Relaxed structures from a DFT study of interstitial H at the 1/2⟨110⟩ 60° dislocation in Ir (Fm-3m)

They can include metastable forms and reference structures, such as a clean host or a free molecule. Learned potentials proposed many of the starting structures, and made any amorphous part.

The defect in the perfect supercell (HIr243), relaxed in PBEsol with the first 33 atoms held:
244
Lattice="21.1117 0 1.3543 11.7287 19.9043 1.3543 0 0 8.1259" pbc="T T T"
Ir 3.91 2.212 1.354
Ir 7.037 6.635 1.354
Ir 14.856 11.058 1.354
Ir 3.128 4.423 2.709
Ir 4.692 6.635 2.709
Ir 23.457 6.635 2.709
Ir 10.947 8.846 2.709
Ir 20.33 8.846 2.709
Ir 17.202 11.058 2.709
Ir 3.91 2.212 4.063
Ir 7.037 6.635 4.063
Ir 21.112 6.635 4.063
Ir 17.984 8.846 4.063
Ir 14.856 11.058 4.063
Ir 3.128 4.423 5.417
Ir 4.692 6.635 5.417
Ir 23.457 6.635 5.417
Ir 10.947 8.846 5.417
Ir 20.33 8.846 5.417
Ir 17.202 11.058 5.417
Ir 3.91 2.212 6.772
Ir 7.037 6.635 6.772
Ir 21.112 6.635 6.772
Ir 17.984 8.846 6.772
Ir 14.856 11.058 6.772
Ir 3.128 4.423 8.126
Ir 4.692 6.635 8.126
Ir 23.457 6.635 8.126
Ir 10.947 8.846 8.126
Ir 20.33 8.846 8.126
Ir 17.202 11.058 8.126
Ir 21.112 6.635 9.48
Ir 17.984 8.846 9.48
Ir 0.002 0.001 0
Ir 13.287 2.227 1.345
Ir 2.346 0 1.354
Ir 7.035 0.001 1.354
Ir 11.722 0.004 1.351
Ir 16.427 0.005 1.352
Ir 8.599 2.213 1.354
Ir 17.987 2.215 1.354
Ir 5.473 4.424 1.354
Ir 10.164 4.425 1.354
Ir 14.857 4.429 1.353
Ir 11.728 6.636 1.354
Ir 16.421 6.636 1.354
Ir 8.602 8.845 1.355
Ir 13.292 8.847 1.354
Ir 10.166 11.056 1.354
Ir 11.73 13.268 1.354
Ir 13.293 15.48 1.354
Ir 26.635 17.657 2.633
Ir 0.002 0.001 2.708
Ir 4.691 0 2.708
Ir 9.379 0.001 2.708
Ir 18.768 0.001 2.708
Ir 14.074 0.104 2.709
Ir 1.564 2.212 2.709
Ir 6.255 2.212 2.709
Ir 10.944 2.214 2.709
Ir 15.648 2.228 2.709
Ir 20.331 2.212 2.708
Ir 7.818 4.424 2.709
Ir 12.509 4.429 2.709
Ir 17.204 4.428 2.709
Ir 21.894 4.424 2.709
Ir 9.382 6.635 2.708
Ir 14.074 6.637 2.709
Ir 18.767 6.637 2.709
Ir 6.256 8.845 2.708
Ir 15.638 8.847 2.709
Ir 25.021 8.846 2.708
Ir 7.82 11.056 2.708
Ir 12.511 11.057 2.708
Ir 21.892 11.056 2.709
Ir 26.585 11.055 2.709
Ir 9.385 13.267 2.708
Ir 14.075 13.269 2.708
Ir 18.764 13.268 2.709
Ir 23.455 13.265 2.708
Ir 28.151 13.264 2.708
Ir 10.949 15.48 2.708
Ir 15.638 15.48 2.708
Ir 20.324 15.478 2.707
Ir 25.019 15.472 2.707
Ir 29.717 15.478 2.709
Ir 12.512 17.693 2.708
Ir 17.2 17.693 2.708
Ir 21.877 17.692 2.699
Ir 31.282 17.692 2.708
Ir 2.347 0 4.063
Ir 7.035 0.001 4.063
Ir 11.722 0.004 4.067
Ir 16.427 0.005 4.064
Ir 8.599 2.213 4.063
Ir 13.287 2.228 4.072
Ir 17.987 2.215 4.064
Ir 5.473 4.424 4.063
Ir 10.164 4.425 4.063
Ir 14.857 4.429 4.064
Ir 19.549 4.425 4.063
Ir 11.728 6.636 4.063
Ir 16.421 6.637 4.063
Ir 8.602 8.845 4.062
Ir 13.292 8.847 4.063
Ir 22.676 8.846 4.063
Ir 10.166 11.056 4.063
Ir 19.546 11.055 4.063
Ir 24.239 11.056 4.063
Ir 11.73 13.268 4.062
Ir 16.419 13.269 4.063
Ir 21.108 13.266 4.063
Ir 25.803 13.266 4.063
Ir 13.293 15.48 4.062
Ir 17.981 15.48 4.063
Ir 22.664 15.465 4.063
Ir 27.37 15.472 4.062
Ir 14.857 17.692 4.062
Ir 19.541 17.692 4.063
Ir 24.143 17.658 4.063
Ir 28.94 17.692 4.063
H 25.797 18.254 4.061
Ir 0.003 0 5.417
Ir 4.69 0.001 5.417
Ir 9.379 0.001 5.418
Ir 14.073 0.004 5.421
Ir 18.77 0.002 5.418
Ir 1.565 2.212 5.417
Ir 6.255 2.212 5.417
Ir 10.944 2.215 5.418
Ir 15.641 2.215 5.418
Ir 20.33 2.212 5.417
Ir 7.818 4.423 5.417
Ir 12.509 4.429 5.418
Ir 17.203 4.426 5.418
Ir 21.894 4.423 5.417
Ir 9.382 6.635 5.417
Ir 14.074 6.637 5.417
Ir 18.767 6.635 5.418
Ir 6.256 8.845 5.417
Ir 15.638 8.847 5.418
Ir 25.021 8.846 5.417
Ir 7.821 11.053 5.416
Ir 12.51 11.058 5.417
Ir 21.892 11.056 5.417
Ir 26.585 11.055 5.417
Ir 9.385 13.266 5.417
Ir 14.074 13.269 5.417
Ir 18.765 13.268 5.417
Ir 23.455 13.265 5.418
Ir 28.151 13.264 5.417
Ir 10.95 15.48 5.417
Ir 15.638 15.481 5.417
Ir 20.324 15.478 5.418
Ir 25.018 15.471 5.419
Ir 29.717 15.478 5.415
Ir 12.515 17.693 5.416
Ir 17.2 17.693 5.418
Ir 21.877 17.693 5.426
Ir 31.282 17.692 5.418
Ir 26.633 17.658 5.492
Ir 2.346 0 6.771
Ir 7.034 0 6.771
Ir 11.727 0.001 6.772
Ir 16.423 0.003 6.771
Ir 8.601 2.212 6.772
Ir 13.292 2.217 6.772
Ir 17.986 2.213 6.771
Ir 5.474 4.423 6.771
Ir 10.164 4.426 6.771
Ir 14.857 4.426 6.772
Ir 19.549 4.424 6.772
Ir 11.727 6.641 6.772
Ir 16.42 6.636 6.771
Ir 8.602 8.845 6.771
Ir 13.293 8.848 6.771
Ir 22.676 8.846 6.772
Ir 10.165 11.056 6.771
Ir 19.547 11.057 6.772
Ir 24.239 11.057 6.771
Ir 11.73 13.269 6.771
Ir 16.42 13.269 6.772
Ir 21.11 13.267 6.772
Ir 25.803 13.264 6.772
Ir 13.293 15.481 6.771
Ir 17.982 15.481 6.772
Ir 22.672 15.478 6.772
Ir 27.373 15.463 6.775
Ir 14.856 17.693 6.771
Ir 19.542 17.692 6.773
Ir 24.235 17.691 6.775
Ir 28.949 17.692 6.775
Ir 4.691 0 8.126
Ir 9.378 0.001 8.125
Ir 14.074 0.004 8.121
Ir 18.77 0.002 8.125
Ir 1.564 2.212 8.126
Ir 6.254 2.212 8.126
Ir 10.944 2.215 8.125
Ir 15.64 2.215 8.125
Ir 20.331 2.212 8.126
Ir 7.818 4.423 8.126
Ir 12.509 4.429 8.125
Ir 17.203 4.426 8.125
Ir 21.894 4.423 8.126
Ir 9.383 6.635 8.126
Ir 14.074 6.637 8.125
Ir 18.766 6.635 8.126
Ir 6.256 8.845 8.126
Ir 15.638 8.847 8.126
Ir 25.021 8.845 8.126
Ir 7.821 11.053 8.127
Ir 12.51 11.058 8.126
Ir 21.893 11.057 8.126
Ir 26.586 11.055 8.126
Ir 9.385 13.266 8.126
Ir 14.074 13.269 8.126
Ir 18.765 13.269 8.126
Ir 23.456 13.267 8.126
Ir 28.152 13.262 8.125
Ir 10.95 15.48 8.126
Ir 15.637 15.481 8.126
Ir 20.327 15.479 8.126
Ir 25.019 15.477 8.126
Ir 29.72 15.476 8.125
Ir 12.514 17.692 8.127
Ir 17.196 17.693 8.126
Ir 21.888 17.692 8.126
Ir 26.585 17.692 8.126
Ir 31.283 17.692 8.126
Ir 19.549 4.425 9.48
Ir 22.676 8.846 9.48
Ir 19.547 11.057 9.48
Ir 24.239 11.057 9.48
Ir 16.42 13.269 9.48
Ir 21.11 13.268 9.48
Ir 25.803 13.264 9.479
Ir 17.982 15.481 9.48
Ir 22.672 15.478 9.479
Ir 27.373 15.463 9.475
Ir 14.856 17.693 9.481
Ir 19.541 17.692 9.479
Ir 24.235 17.692 9.476
Ir 28.949 17.692 9.475
